Relaxed structures: KGaSe2

In KGaSe2, a fraction x of the Ga atoms was replaced by Al. Every composition used one cell of 8 atoms with 2 of these sites, and the atoms and the lattice relaxed.

KGaSe2 (C2/c), relaxed in AM05 (VASP):
{"group": "C2/c", "cell": {"a": 8.489, "b": 10.859, "c": 6.279, "beta": 121.14}, "sites": [["Ga", "4e", 0, 0.4946, 0.25], ["K", "4e", 0, 0.1295, 0.75], ["Se", "8f", 0.1861, 0.3842, 0.6383]]}

KGaSe2 (C2/c), relaxed in SCAN+rVV10 (VASP):
{"group": "C2/c", "cell": {"a": 8.237, "b": 10.563, "c": 6.264, "beta": 121.63}, "sites": [["Ga", "4e", 0, 0.4947, 0.25], ["K", "4e", 0, 0.1255, 0.75], ["Se", "8f", 0.1912, 0.3795, 0.6399]]}

K2AlGaSe4 (C2), relaxed in AM05 (VASP):
{"group": "C2", "cell": {"a": 8.385, "b": 11.065, "c": 6.177, "beta": 120.25}, "sites": [["Al", "2b", 0, 0.5053, 0.5], ["Ga", "2a", 0, 0.4948, 0], ["K", "2a", 0, 0.8668, 0], ["K", "2b", 0, 0.1322, 0.5], ["Se", "4c", 0.187, 0.6143, 0.8842], ["Se", "4c", 0.1875, 0.3861, 0.3881]]}

K2AlGaSe4 (C2), relaxed in r2SCAN (VASP):
{"group": "C2", "cell": {"a": 8.293, "b": 10.945, "c": 6.185, "beta": 120.51}, "sites": [["Al", "2b", 0, 0.5064, 0.5], ["Ga", "2a", 0, 0.4938, 0], ["K", "2a", 0, 0.8682, 0], ["K", "2b", 0, 0.1303, 0.5], ["Se", "4c", 0.1887, 0.6155, 0.885], ["Se", "4c", 0.1892, 0.3851, 0.3902]]}

K2AlGaSe4 (C2), relaxed in SCAN+rVV10 (VASP):
{"group": "C2", "cell": {"a": 8.163, "b": 10.77, "c": 6.165, "beta": 120.72}, "sites": [["Al", "2b", 0, 0.5065, 0.5], ["Ga", "2a", 0, 0.4945, 0], ["K", "2a", 0, 0.8692, 0], ["K", "2b", 0, 0.1284, 0.5], ["Se", "4c", 0.1919, 0.3829, 0.3911], ["Se", "4c", 0.1921, 0.6179, 0.886]]}

K2AlGaSe4 (C2), relaxed in HSE06 (VASP):
{"group": "C2", "cell": {"a": 8.467, "b": 11.01, "c": 6.208, "beta": 120.78}, "sites": [["Al", "2b", 0, 0.506, 0.5], ["Ga", "2a", 0, 0.4942, 0], ["K", "2a", 0, 0.8675, 0], ["K", "2b", 0, 0.1312, 0.5], ["Se", "4c", 0.1852, 0.614, 0.8852], ["Se", "4c", 0.1856, 0.3866, 0.3906]]}

KAlSe2 (C2/c), relaxed in PBEsol (GPAW):
{"group": "C2/c", "cell": {"a": 8.031, "b": 10.95, "c": 6.074, "beta": 119.4}, "sites": [["Al", "4e", 0, 0.494, 0.25], ["K", "4e", 0, 0.1325, 0.75], ["Se", "8f", 0.1941, 0.3838, 0.6347]]}

KAlSe2 (C2/c), relaxed in AM05 (VASP):
{"group": "C2/c", "cell": {"a": 8.267, "b": 11.269, "c": 6.09, "beta": 119.4}, "sites": [["Al", "4e", 0, 0.495, 0.25], ["K", "4e", 0, 0.1354, 0.75], ["Se", "8f", 0.1884, 0.3877, 0.6332]]}

KAlSe2 (C2/c), relaxed in r2SCAN (VASP):
{"group": "C2/c", "cell": {"a": 8.146, "b": 11.175, "c": 6.086, "beta": 119.46}, "sites": [["Al", "4e", 0, 0.4941, 0.25], ["K", "4e", 0, 0.1343, 0.75], ["Se", "8f", 0.1901, 0.387, 0.6337]]}
